Relaxed surfaces of HfAl8C7 (R3m)

Miller indices refer to the conventional cell with roughly a = 3.3 Å, c = 57.7 Å. A slab's termination, or an adsorbate's site, needn't be the most stable one. Unless it was free, the lattice is the bulk crystal's, which may come from another functional.

A (0001) slab (8 Al, 7 C and 1 Hf atoms), relaxed in r2SCAN with the first 8 atoms held:
16
Lattice="3.3362 0 0 -1.6681 2.8892 0 0 0 32.4522" pbc="T T F"
Hf 1.668 0.963 12.113
C 0 1.926 13.678
Al 0 0 14.309
Al 0 1.926 16.209
C 0 0 16.335
Al 0 0 18.327
C 0 1.926 19.128
Al 1.668 0.963 20.322
Al 0 0 7.713
C 0 1.926 7.92
Al 0 1.926 9.861
C 0 0 10.788
C 1.668 0.963 22.19
Al 0 1.926 22.832
C 0 1.926 24.858
Al 1.668 0.963 25.046
